Relaxed structures from a DFT study of these cases:
- MoO2Cl2 adsorbed on a full inhibitor layer of (dimethylamino)trimethylsilane (bound by SiMe3(NMe2) → SiC5H14N* + ½ H2; 1.9 per nm²), less one molecule per cell, on bare Ru(0001)
- the reaction MoO2Cl2 → MoO2Cl2* (between the inhibitors) at a full inhibitor layer of (dimethylamino)trimethylsilane (bound by SiMe3(NMe2) → SiC5H14N* + ½ H2; 1.9 per nm²) on bare Ru(0001)
- the reaction MoO2Cl2 → MoO2Cl* + Cl* at a full inhibitor layer of (dimethylamino)trimethylsilane (bound by SiMe3(NMe2) → SiC5H14N* + ½ H2; 1.9 per nm²), less one molecule per cell, on bare Ru(0001)
- MoO2Cl2 adsorbed on a full inhibitor layer of (dimethylamino)trimethylsilane (bound by SiMe3(NMe2) → SiC5H14N* + ½ H2; 1.9 per nm²) on bare Ru(0001)
- the reaction MoO2Cl2 → MoO2Cl* + Cl* at a full inhibitor layer of (dimethylamino)trimethylsilane (bound by SiMe3(NMe2) → SiC5H14N* + ½ H2; 1.9 per nm²) on bare Ru(0001)

They can include metastable forms and reference structures, such as a clean host or a free molecule. Learned potentials proposed many of the starting structures, and made any amorphous part.

A slab (C15Cl2H42MoN3O2Ru100Si3), relaxed in r2SCAN+rVV10 with the first 50 atoms held:
168
Lattice="13.485 0 0 -6.7425 11.6784 0 0 0 25" pbc="T T F"
Ru 0 1.557 6
Ru 2.697 1.557 6
Ru 5.394 1.557 6
Ru 8.091 1.557 6
Ru 10.788 1.557 6
Ru -1.349 3.893 6
Ru 1.348 3.893 6
Ru 4.045 3.893 6
Ru 6.742 3.893 6
Ru 9.439 3.893 6
Ru -2.697 6.229 6
Ru 0 6.229 6
Ru 2.697 6.229 6
Ru 5.394 6.229 6
Ru 8.091 6.229 6
Ru -4.046 8.564 6
Ru -1.349 8.564 6
Ru 1.348 8.564 6
Ru 4.045 8.564 6
Ru 6.742 8.564 6
Ru -5.394 10.9 6
Ru -2.697 10.9 6
Ru 0 10.9 6
Ru 2.697 10.9 6
Ru 5.394 10.9 6
Ru 1.348 0.779 8.126
Ru 4.045 0.779 8.126
Ru 6.742 0.779 8.126
Ru 9.439 0.779 8.126
Ru 12.136 0.779 8.126
Ru 0 3.114 8.126
Ru 2.697 3.114 8.126
Ru 5.394 3.114 8.126
Ru 8.091 3.114 8.126
Ru 10.788 3.114 8.126
Ru -1.349 5.45 8.126
Ru 1.348 5.45 8.126
Ru 4.045 5.45 8.126
Ru 6.742 5.45 8.126
Ru 9.439 5.45 8.126
Ru -2.697 7.786 8.126
Ru 0 7.786 8.126
Ru 2.697 7.786 8.126
Ru 5.394 7.786 8.126
Ru 8.091 7.786 8.126
Ru -4.046 10.121 8.126
Ru -1.349 10.121 8.126
Ru 1.348 10.121 8.126
Ru 4.045 10.121 8.126
Ru 6.742 10.121 8.126
Ru 2.699 1.554 10.234
Ru 5.395 1.561 10.249
Ru -1.347 3.898 10.244
Ru 4.046 3.897 10.248
Ru 6.737 3.892 10.247
Ru -2.692 6.226 10.247
Ru 0.004 6.227 10.247
Ru -1.353 8.563 10.236
Ru 4.043 8.562 10.246
Ru 6.742 8.569 10.234
Ru 2.7 10.897 10.245
Ru 5.392 10.898 10.249
Ru 0.012 1.573 10.258
Ru 8.09 1.553 10.264
Ru 10.787 1.559 10.262
Ru 1.343 3.89 10.259
Ru 9.437 3.891 10.258
Ru 2.698 6.227 10.258
Ru 5.401 6.224 10.261
Ru 8.072 6.231 10.255
Ru -4.064 8.572 10.262
Ru 1.349 8.571 10.26
Ru -5.376 10.912 10.271
Ru -2.694 10.879 10.265
Ru 0.007 10.881 10.259
Ru 1.291 0.795 12.336
Ru 4.023 0.789 12.272
Ru 6.719 0.767 12.316
Ru 9.459 0.797 12.293
Ru 12.156 0.759 12.311
Ru 2.712 3.118 12.303
Ru 5.358 3.093 12.272
Ru 8.096 3.085 12.293
Ru 10.76 3.121 12.291
Ru -1.345 5.493 12.269
Ru 1.369 5.476 12.287
Ru 4.019 5.45 12.289
Ru 9.451 5.473 12.302
Ru 8.111 7.733 12.33
Ru -2.683 7.802 12.278
Ru 0.002 7.774 12.302
Ru 2.718 7.757 12.285
Ru 5.386 7.793 12.299
Ru 4.086 10.098 12.27
Ru 6.746 10.098 12.275
Ru -1.313 10.159 12.339
Ru -0.053 3.183 12.384
Ru 6.715 5.38 12.39
Ru -4.049 10.128 12.422
Ru 1.436 10.126 12.389
C 8.948 6.926 14.14
C 0.199 0.53 14.177
H 9.422 5.883 14.228
C -0.991 11.194 14.193
H 6.383 0.467 14.269
H 12.544 0.608 14.258
H 2.623 3.371 14.48
H 0.247 7.665 14.469
H 5.302 7.656 14.532
O -4.097 10.213 14.47
H 9.96 0.049 14.591
H 7.184 3.041 14.586
H 11.15 3.939 14.565
H -3.763 7.557 14.605
H -6.348 11.231 14.64
N -0.312 3.339 14.655
N 6.745 5.106 14.673
N 1.702 10.257 14.664
H -1.935 11.515 14.658
H 11.38 2.196 14.839
H 8.609 4.079 14.833
H 1.126 4.905 14.804
H -0.567 5.424 14.826
H 4.683 5.616 14.849
H 2.355 8.233 14.8
H 3.644 9.448 14.823
H 8.327 0.7 14.868
H 5.04 3.884 14.881
H 3.179 1.791 15.077
C -1.718 3.186 15.084
C 7.558 3.946 15.095
H 6.406 8.906 15.135
C 2.257 11.554 15.106
C 0.128 4.649 15.172
C 5.39 4.868 15.214
H -1.359 7.964 15.183
C 2.628 9.225 15.172
Si 0.7 1.966 15.27
C 2.46 2.59 15.251
Si 7.473 6.658 15.267
C 6.066 7.885 15.299
C -0.301 8.199 15.271
Si 0.01 10.04 15.279
H 2.709 3.06 16.209
H -1.82 3.353 16.163
H 7.477 3.781 16.177
H 0.058 7.765 16.212
Mo -3.921 10.028 16.223
H 2.45 11.55 16.187
H 0.132 4.661 16.272
H 5.397 4.876 16.314
H 5.554 7.855 16.268
H 2.64 9.21 16.272
O -3.002 8.69 16.698
C 8.042 6.349 17.026
C 0.198 1.725 17.059
H 8.912 5.69 17.064
C 0.034 10.566 17.079
H 12.72 1.222 17.163
H 0.051 11.648 17.211
Cl 3.622 0.237 17.286
Cl 7.556 10.021 17.365
H 8.326 7.289 17.499
H 0.94 1.12 17.581
H 0.142 2.688 17.578
H 7.247 5.906 17.634
H 0.902 10.14 17.592
H -0.856 10.188 17.585

A slab (C15Cl2H42MoN3O2Ru100Si3, net moment 0.9 μB), relaxed in r2SCAN+rVV10 with the first 50 atoms held:
168
Lattice="13.485 0 0 -6.7425 11.6784 0 0 0 25" pbc="T T F"
Ru 0 1.557 6
Ru 2.697 1.557 6
Ru 5.394 1.557 6
Ru 8.091 1.557 6
Ru 10.788 1.557 6
Ru -1.349 3.893 6
Ru 1.348 3.893 6
Ru 4.045 3.893 6
Ru 6.742 3.893 6
Ru 9.439 3.893 6
Ru -2.697 6.229 6
Ru 0 6.229 6
Ru 2.697 6.229 6
Ru 5.394 6.229 6
Ru 8.091 6.229 6
Ru -4.046 8.564 6
Ru -1.349 8.564 6
Ru 1.348 8.564 6
Ru 4.045 8.564 6
Ru 6.742 8.564 6
Ru -5.394 10.9 6
Ru -2.697 10.9 6
Ru 0 10.9 6
Ru 2.697 10.9 6
Ru 5.394 10.9 6
Ru 1.348 0.779 8.126
Ru 4.045 0.779 8.126
Ru 6.742 0.779 8.126
Ru 9.439 0.779 8.126
Ru 12.136 0.779 8.126
Ru 0 3.114 8.126
Ru 2.697 3.114 8.126
Ru 5.394 3.114 8.126
Ru 8.091 3.114 8.126
Ru 10.788 3.114 8.126
Ru -1.349 5.45 8.126
Ru 1.348 5.45 8.126
Ru 4.045 5.45 8.126
Ru 6.742 5.45 8.126
Ru 9.439 5.45 8.126
Ru -2.697 7.786 8.126
Ru 0 7.786 8.126
Ru 2.697 7.786 8.126
Ru 5.394 7.786 8.126
Ru 8.091 7.786 8.126
Ru -4.046 10.121 8.126
Ru -1.349 10.121 8.126
Ru 1.348 10.121 8.126
Ru 4.045 10.121 8.126
Ru 6.742 10.121 8.126
Ru 2.699 1.555 10.235
Ru -1.347 3.898 10.243
Ru 4.046 3.897 10.249
Ru 6.737 3.892 10.247
Ru -2.692 6.226 10.248
Ru 0.004 6.227 10.248
Ru -1.351 8.562 10.236
Ru 4.042 8.562 10.247
Ru 6.74 8.569 10.234
Ru 2.7 10.897 10.245
Ru 0.012 1.573 10.257
Ru 5.395 1.561 10.25
Ru 8.091 1.553 10.265
Ru 10.787 1.558 10.263
Ru 1.343 3.89 10.259
Ru 9.437 3.89 10.259
Ru 2.698 6.227 10.259
Ru 5.401 6.224 10.26
Ru 8.072 6.231 10.255
Ru -4.064 8.572 10.265
Ru 1.348 8.571 10.26
Ru -5.378 10.913 10.268
Ru -2.693 10.879 10.264
Ru 0.007 10.881 10.26
Ru 5.391 10.898 10.25
Ru 1.292 0.793 12.333
Ru 4.025 0.786 12.272
Ru 6.719 0.767 12.315
Ru 9.459 0.797 12.293
Ru 12.157 0.759 12.311
Ru 2.712 3.119 12.304
Ru 5.358 3.094 12.273
Ru 8.096 3.085 12.294
Ru 10.76 3.121 12.291
Ru -1.344 5.492 12.269
Ru 1.369 5.474 12.288
Ru 4.02 5.451 12.289
Ru 9.45 5.472 12.302
Ru 8.112 7.732 12.329
Ru -2.685 7.799 12.278
Ru 0.002 7.774 12.302
Ru 2.717 7.757 12.286
Ru 5.385 7.793 12.299
Ru 4.084 10.098 12.271
Ru 6.747 10.099 12.275
Ru -1.314 10.158 12.338
Ru -0.053 3.182 12.383
Ru 6.714 5.38 12.39
Ru -4.053 10.127 12.406
Ru 1.435 10.126 12.389
C 8.956 6.925 14.136
C 0.205 0.523 14.175
H 9.427 5.882 14.227
C -0.995 11.2 14.19
H 6.381 0.47 14.27
H 12.551 0.594 14.259
H 2.63 3.362 14.474
H 0.239 7.667 14.467
H 5.315 7.676 14.535
O -4.091 10.178 14.477
H 9.959 0.046 14.594
H 7.176 3.045 14.587
H 11.153 3.935 14.562
H -3.753 7.556 14.599
H -6.333 11.225 14.638
N -0.309 3.333 14.65
N 6.748 5.112 14.67
N 1.696 10.258 14.663
H -1.939 11.521 14.655
H 11.383 2.189 14.83
H 8.607 4.077 14.823
H 1.13 4.898 14.807
H -0.563 5.418 14.825
H 2.346 8.233 14.805
H 3.636 9.447 14.828
H 8.326 0.702 14.859
H 5.038 3.898 14.884
H 4.689 5.632 14.852
H 3.18 1.78 15.08
C -1.715 3.179 15.078
C 7.557 3.949 15.091
H 6.428 8.915 15.144
C 2.253 11.555 15.104
C 2.464 2.583 15.247
C 0.13 4.643 15.171
C 5.393 4.88 15.216
H -1.37 7.97 15.176
C 2.62 9.226 15.175
Si 0.703 1.96 15.27
Si 7.481 6.662 15.267
C 6.081 7.896 15.303
C -0.311 8.204 15.266
Si 0.003 10.044 15.277
H 2.713 3.057 16.203
H -1.819 3.343 16.158
H 7.481 3.788 16.174
H 0.043 7.768 16.208
Mo -3.907 9.988 16.234
H 2.44 11.554 16.186
H 0.131 4.652 16.271
H 5.403 4.89 16.315
H 5.57 7.865 16.272
H 2.629 9.213 16.275
O -2.985 8.661 16.747
C 8.051 6.347 17.023
C 0.196 1.722 17.056
H 8.927 5.695 17.059
C 0.024 10.572 17.074
H 12.718 1.219 17.157
H 0.036 11.655 17.204
Cl 3.593 0.228 17.297
Cl 7.569 10.025 17.397
H 8.326 7.287 17.503
H 0.936 1.115 17.578
H 0.139 2.684 17.575
H 7.259 5.894 17.627
H -0.866 10.193 17.58
H 0.893 10.151 17.59

A slab (C15Cl2H42MoN3O2Ru100Si3), relaxed in r2SCAN+rVV10 with the first 50 atoms held:
168
Lattice="13.485 0 0 -6.7425 11.6784 0 0 0 25" pbc="T T F"
Ru 0 1.557 6
Ru 2.697 1.557 6
Ru 5.394 1.557 6
Ru 8.091 1.557 6
Ru 10.788 1.557 6
Ru -1.349 3.893 6
Ru 1.348 3.893 6
Ru 4.045 3.893 6
Ru 6.742 3.893 6
Ru 9.439 3.893 6
Ru -2.697 6.229 6
Ru 0 6.229 6
Ru 2.697 6.229 6
Ru 5.394 6.229 6
Ru 8.091 6.229 6
Ru -4.046 8.564 6
Ru -1.349 8.564 6
Ru 1.348 8.564 6
Ru 4.045 8.564 6
Ru 6.742 8.564 6
Ru -5.394 10.9 6
Ru -2.697 10.9 6
Ru 0 10.9 6
Ru 2.697 10.9 6
Ru 5.394 10.9 6
Ru 1.348 0.779 8.126
Ru 4.045 0.779 8.126
Ru 6.742 0.779 8.126
Ru 9.439 0.779 8.126
Ru 12.136 0.779 8.126
Ru 0 3.114 8.126
Ru 2.697 3.114 8.126
Ru 5.394 3.114 8.126
Ru 8.091 3.114 8.126
Ru 10.788 3.114 8.126
Ru -1.349 5.45 8.126
Ru 1.348 5.45 8.126
Ru 4.045 5.45 8.126
Ru 6.742 5.45 8.126
Ru 9.439 5.45 8.126
Ru -2.697 7.786 8.126
Ru 0 7.786 8.126
Ru 2.697 7.786 8.126
Ru 5.394 7.786 8.126
Ru 8.091 7.786 8.126
Ru -4.046 10.121 8.126
Ru -1.349 10.121 8.126
Ru 1.348 10.121 8.126
Ru 4.045 10.121 8.126
Ru 6.742 10.121 8.126
Ru 5.389 1.567 10.24
Ru 8.105 1.563 10.236
Ru 10.782 1.557 10.243
Ru -1.345 3.908 10.246
Ru 1.349 3.9 10.224
Ru 4.042 3.896 10.242
Ru 6.735 3.891 10.247
Ru 9.435 3.911 10.248
Ru -1.348 8.565 10.235
Ru 4.038 8.564 10.241
Ru 5.407 10.893 10.246
Ru 2.688 1.549 10.266
Ru 0.022 1.552 10.257
Ru -2.69 6.22 10.277
Ru -0.006 6.225 10.259
Ru 2.697 6.23 10.252
Ru 5.401 6.222 10.256
Ru 8.076 6.229 10.27
Ru -4.057 8.571 10.273
Ru 1.34 8.569 10.263
Ru 6.755 8.562 10.269
Ru -5.387 10.892 10.25
Ru -2.697 10.88 10.263
Ru 0.008 10.881 10.25
Ru 2.689 10.89 10.257
Ru 4.065 0.803 12.286
Ru 6.729 0.804 12.267
Ru 9.437 0.782 12.276
Ru 12.113 0.807 12.269
Ru -0.057 3.107 12.305
Ru 2.702 3.143 12.28
Ru 5.342 3.114 12.267
Ru 8.105 3.103 12.272
Ru 10.786 3.105 12.304
Ru 1.377 5.445 12.28
Ru 4.001 5.448 12.281
Ru 9.448 5.448 12.287
Ru -2.672 7.779 12.283
Ru -0.022 7.804 12.293
Ru 2.697 7.772 12.283
Ru 5.351 7.762 12.291
Ru 4.042 10.104 12.259
Ru 1.362 0.854 12.373
Ru 6.722 5.373 12.394
Ru -1.31 5.463 12.418
Ru 8.071 7.719 12.373
Ru -3.983 10.069 12.435
Ru 1.391 10.109 12.421
Ru 6.648 10.076 12.37
Ru -1.279 10.192 12.357
C -1.294 2.494 14.002
H 6.388 0.88 14.075
C -1.03 11.592 14.05
H 11.083 2.797 14.179
O 1.261 0.963 14.42
H 12.236 1.447 14.395
O 6.234 10.221 14.355
H 4.766 0.339 14.458
H 8.948 0.77 14.517
H 7.655 3.111 14.51
C 8.054 7.471 14.503
Mo -5.55 10.862 14.465
H 5.263 3.281 14.631
H -0.052 7.212 14.646
H 4.625 7.453 14.577
H 3.53 11.231 14.592
N 6.593 4.938 14.691
N -0.981 5.331 14.746
H 1.084 5.85 14.697
N 1.582 10.416 14.744
H 4.476 4.859 14.837
H 9.048 7.12 14.797
Cl -3.424 9.835 14.761
H 8.662 4.537 14.863
H 3.153 9.032 14.9
H 1.888 3.628 15.024
H -2.38 6.888 14.959
H 7.98 8.461 14.972
C 2.547 11.509 14.992
C 7.707 4.062 15.079
C 5.353 4.271 15.116
C 0.133 6.225 15.093
H 10.437 5.264 15.155
H 1.552 8.342 15.184
Si -0.604 3.627 15.32
C -2.189 5.895 15.377
C 2.179 9.211 15.36
Si -0.061 10.806 15.438
Si 6.794 6.566 15.463
C 5.147 7.416 15.547
H -1.133 8.554 15.694
C 1.177 3.494 15.844
H 5.323 8.447 15.866
H 9.415 0.033 16.063
H 7.661 3.803 16.147
H 5.347 4.1 16.203
H 0.226 6.353 16.183
H 1.327 2.493 16.253
H 4.467 6.934 16.256
C -0.764 9.342 16.343
H 7.33 1.369 16.396
H 2.33 9.346 16.441
H -2.076 5.987 16.466
H 1.391 4.224 16.63
H 10.8 3.353 16.714
C 6.902 0.437 16.768
C -1.606 3.306 16.875
H -1.606 9.695 16.943
Cl -5.746 10.76 16.885
H -0.022 8.926 17.027
H 5.911 0.667 17.172
H 12.122 2.292 17.21
C 7.372 6.316 17.23
H 8.376 5.889 17.292
H 7.517 0.09 17.603
H -1.353 3.986 17.693
H 7.409 7.302 17.703
H 6.698 5.692 17.823

A slab (C15Cl2H42MoN3O2Ru100Si3), relaxed in r2SCAN+rVV10 with the first 50 atoms held:
168
Lattice="13.485 0 0 -6.7425 11.6784 0 0 0 25" pbc="T T F"
Ru 0 1.557 6
Ru 2.697 1.557 6
Ru 5.394 1.557 6
Ru 8.091 1.557 6
Ru 10.788 1.557 6
Ru -1.349 3.893 6
Ru 1.348 3.893 6
Ru 4.045 3.893 6
Ru 6.742 3.893 6
Ru 9.439 3.893 6
Ru -2.697 6.229 6
Ru 0 6.229 6
Ru 2.697 6.229 6
Ru 5.394 6.229 6
Ru 8.091 6.229 6
Ru -4.046 8.564 6
Ru -1.349 8.564 6
Ru 1.348 8.564 6
Ru 4.045 8.564 6
Ru 6.742 8.564 6
Ru -5.394 10.9 6
Ru -2.697 10.9 6
Ru 0 10.9 6
Ru 2.697 10.9 6
Ru 5.394 10.9 6
Ru 1.348 0.779 8.126
Ru 4.045 0.779 8.126
Ru 6.742 0.779 8.126
Ru 9.439 0.779 8.126
Ru 12.136 0.779 8.126
Ru 0 3.114 8.126
Ru 2.697 3.114 8.126
Ru 5.394 3.114 8.126
Ru 8.091 3.114 8.126
Ru 10.788 3.114 8.126
Ru -1.349 5.45 8.126
Ru 1.348 5.45 8.126
Ru 4.045 5.45 8.126
Ru 6.742 5.45 8.126
Ru 9.439 5.45 8.126
Ru -2.697 7.786 8.126
Ru 0 7.786 8.126
Ru 2.697 7.786 8.126
Ru 5.394 7.786 8.126
Ru 8.091 7.786 8.126
Ru -4.046 10.121 8.126
Ru -1.349 10.121 8.126
Ru 1.348 10.121 8.126
Ru 4.045 10.121 8.126
Ru 6.742 10.121 8.126
Ru 5.397 1.566 10.24
Ru 10.777 1.555 10.248
Ru 1.355 3.907 10.212
Ru 4.05 3.895 10.24
Ru 6.736 3.894 10.243
Ru -4.063 8.566 10.231
Ru -1.347 8.571 10.208
Ru 4.043 8.559 10.249
Ru 6.739 8.57 10.242
Ru -2.675 10.882 10.247
Ru 0.011 1.561 10.251
Ru 2.687 1.56 10.262
Ru 8.1 1.557 10.256
Ru -1.341 3.902 10.256
Ru 9.431 3.903 10.271
Ru -2.703 6.216 10.255
Ru 0.008 6.224 10.257
Ru 2.694 6.226 10.254
Ru 5.4 6.232 10.26
Ru 8.071 6.231 10.266
Ru 1.34 8.57 10.267
Ru -5.389 10.897 10.251
Ru -0.006 10.88 10.283
Ru 2.691 10.903 10.254
Ru 5.406 10.897 10.264
Ru -2.683 7.831 12.25
Ru 4.04 0.811 12.266
Ru 6.736 0.788 12.314
Ru 9.426 0.801 12.283
Ru 12.125 0.818 12.286
Ru -0.048 3.131 12.314
Ru 2.714 3.138 12.275
Ru 5.347 3.101 12.263
Ru 8.097 3.087 12.289
Ru 10.8 3.1 12.323
Ru -1.336 5.446 12.315
Ru 1.35 5.448 12.288
Ru 4.014 5.451 12.283
Ru 9.42 5.487 12.326
Ru 0.004 7.773 12.299
Ru 2.71 7.751 12.288
Ru 5.378 7.773 12.292
Ru -4.034 10.111 12.332
Ru 4.052 10.109 12.272
Ru 1.374 0.864 12.356
Ru 6.683 5.388 12.392
Ru 8.109 7.727 12.357
Ru 1.439 10.111 12.402
Ru 6.689 10.08 12.368
Ru -1.32 10.181 12.517
C -1.15 2.453 14.019
H 6.184 0.906 14.125
C 8.704 6.903 14.248
Cl -1.419 8.296 14.248
C -0.806 11.457 14.233
H 12.323 1.353 14.294
H 11.284 2.815 14.271
H 9.233 5.887 14.274
O 1.535 0.876 14.433
H 3.96 10.021 14.436
O 6.624 10.224 14.432
Mo -5.163 10.771 14.415
H 6.942 2.992 14.598
H 2.714 8.073 14.616
N 6.545 5.059 14.683
H -4.044 7.56 14.716
H 5.303 8.03 14.705
N 1.848 10.004 14.707
H -1.781 11.56 14.738
H 3.225 11.637 14.7
H 4.818 3.842 14.786
H 8.387 4.002 14.808
H 1.815 4.598 14.832
H 4.486 5.584 14.78
H 0.987 8.085 15.029
C 3.173 10.586 14.984
H 2.182 2.879 15.058
C 7.338 3.888 15.094
C 5.169 4.813 15.155
C 1.926 8.606 15.179
C 1.594 3.715 15.441
Si 7.262 6.569 15.374
H 8.465 1.45 15.47
Si -0.228 3.288 15.467
Si 0.487 10.945 15.479
C 5.848 7.754 15.619
H 10.469 4 15.659
N -1.069 4.81 15.719
H 0.621 6.039 15.989
H 3.446 10.484 16.045
H -2.923 5.719 16.057
H 6.201 8.682 16.067
C 7.988 0.813 16.218
H 7.283 3.729 16.178
C -2.438 4.749 16.203
H 2.207 8.567 16.241
Cl -3.935 9.924 16.192
H 5.122 4.799 16.255
H 5.137 7.291 16.309
C -0.349 5.849 16.445
H -0.925 6.777 16.416
H 1.919 3.916 16.47
H 7.185 1.388 16.687
H -0.612 9.019 16.691
H 0.049 1.207 16.779
C -0.509 2.136 16.925
C -0.197 9.994 16.935
H 8.72 0.579 16.995
H 11.919 1.876 17.034
C 7.849 6.22 17.126
H 8.613 5.446 17.196
H -2.494 4.506 17.278
H -1.005 10.588 17.37
H -0.192 5.593 17.507
H 8.282 7.143 17.524
H 0.569 9.866 17.704
H 7.019 5.943 17.782
H -0.173 2.585 17.863

A slab (C10Cl2H28MoN2O2Ru100Si2), relaxed in r2SCAN+rVV10 with the first 50 atoms held:
147
Lattice="13.485 0 0 -6.7425 11.6784 0 0 0 25" pbc="T T F"
Ru 0 1.557 6
Ru 2.697 1.557 6
Ru 5.394 1.557 6
Ru 8.091 1.557 6
Ru 10.788 1.557 6
Ru -1.349 3.893 6
Ru 1.348 3.893 6
Ru 4.045 3.893 6
Ru 6.742 3.893 6
Ru 9.439 3.893 6
Ru -2.697 6.229 6
Ru 0 6.229 6
Ru 2.697 6.229 6
Ru 5.394 6.229 6
Ru 8.091 6.229 6
Ru -4.046 8.564 6
Ru -1.349 8.564 6
Ru 1.348 8.564 6
Ru 4.045 8.564 6
Ru 6.742 8.564 6
Ru -5.394 10.9 6
Ru -2.697 10.9 6
Ru 0 10.9 6
Ru 2.697 10.9 6
Ru 5.394 10.9 6
Ru 1.348 0.779 8.126
Ru 4.045 0.779 8.126
Ru 6.742 0.779 8.126
Ru 9.439 0.779 8.126
Ru 12.136 0.779 8.126
Ru 0 3.114 8.126
Ru 2.697 3.114 8.126
Ru 5.394 3.114 8.126
Ru 8.091 3.114 8.126
Ru 10.788 3.114 8.126
Ru -1.349 5.45 8.126
Ru 1.348 5.45 8.126
Ru 4.045 5.45 8.126
Ru 6.742 5.45 8.126
Ru 9.439 5.45 8.126
Ru -2.697 7.786 8.126
Ru 0 7.786 8.126
Ru 2.697 7.786 8.126
Ru 5.394 7.786 8.126
Ru 8.091 7.786 8.126
Ru -4.046 10.121 8.126
Ru -1.349 10.121 8.126
Ru 1.348 10.121 8.126
Ru 4.045 10.121 8.126
Ru 6.742 10.121 8.126
Ru 5.399 1.541 10.21
Ru 0.006 1.567 10.246
Ru 2.7 1.567 10.246
Ru 10.771 1.566 10.244
Ru 8.108 6.23 10.232
Ru -1.343 8.55 10.224
Ru -4.04 8.568 10.245
Ru 6.74 8.565 10.249
Ru -2.692 10.887 10.25
Ru 5.382 10.891 10.246
Ru 8.087 1.566 10.269
Ru -1.341 3.883 10.266
Ru 1.344 3.888 10.265
Ru 4.041 3.907 10.252
Ru 6.745 3.89 10.252
Ru 9.439 3.894 10.265
Ru -2.698 6.226 10.258
Ru 0.006 6.221 10.256
Ru 2.699 6.233 10.268
Ru 5.373 6.22 10.262
Ru 1.347 8.569 10.268
Ru 4.035 8.572 10.252
Ru -5.389 10.903 10.261
Ru 0.01 10.88 10.251
Ru 2.693 10.895 10.259
Ru 4.034 0.74 12.299
Ru 1.297 0.764 12.332
Ru 6.742 0.792 12.26
Ru 9.454 0.787 12.291
Ru 12.122 0.759 12.29
Ru 5.352 3.038 12.325
Ru 2.696 3.088 12.293
Ru 10.78 3.125 12.291
Ru -1.352 5.466 12.29
Ru 1.34 5.468 12.293
Ru 6.765 5.508 12.276
Ru 9.501 5.457 12.297
Ru -2.701 7.773 12.285
Ru -0.009 7.77 12.301
Ru 2.698 7.783 12.298
Ru 5.387 7.807 12.315
Ru 8.11 7.785 12.307
Ru -4.03 10.11 12.294
Ru -1.374 10.146 12.309
Ru 4.028 10.109 12.288
Ru 6.742 10.149 12.312
Ru 0.018 3.133 12.407
Ru 8.116 3.136 12.372
Ru 4.025 5.439 12.402
Ru 1.347 10.136 12.401
C -0.008 0.189 13.998
H 12.334 0.419 14.122
Cl 6.772 7.067 14.237
C -1.754 10.86 14.28
H 6.795 10.833 14.429
H 5.031 0.266 14.515
Mo 5.533 3.81 14.533
O 4.313 5.141 14.469
H 9.289 0.376 14.582
H -0.145 7.58 14.633
N 0.137 3.097 14.713
N 1.248 10.37 14.68
H -2.705 10.487 14.695
H 7.556 0.781 14.753
H 2.173 3.734 14.848
H -1.338 4.602 14.843
H 0.973 5.041 14.784
H 11.506 2.954 14.917
Cl 7.954 3.743 14.855
H 2.08 8.442 14.995
H 3.25 9.766 14.975
C 8.337 0.076 15.06
H 3.023 1.51 15.093
C -1.155 3.598 15.239
C 1.181 4.038 15.184
Si 0.529 1.408 15.312
C 2.246 9.475 15.306
Si -0.438 10.015 15.294
H -1.677 7.888 15.439
C -0.618 8.163 15.441
O 5.085 2.563 15.615
C 2.291 1.22 15.846
H 2.447 0.157 16.059
H 8.472 0.169 16.145
H -1.145 3.65 16.335
H 1.187 4.104 16.281
H -0.174 7.813 16.379
H 2.204 9.541 16.402
H 11.884 1.125 16.62
C -0.53 1.091 16.827
H 2.513 1.777 16.759
H 6.131 0.122 17.034
C -0.544 10.71 17.035
H 13.189 0.09 17.199
H -1.463 10.329 17.491
H -0.32 1.794 17.637
H 0.285 10.408 17.681
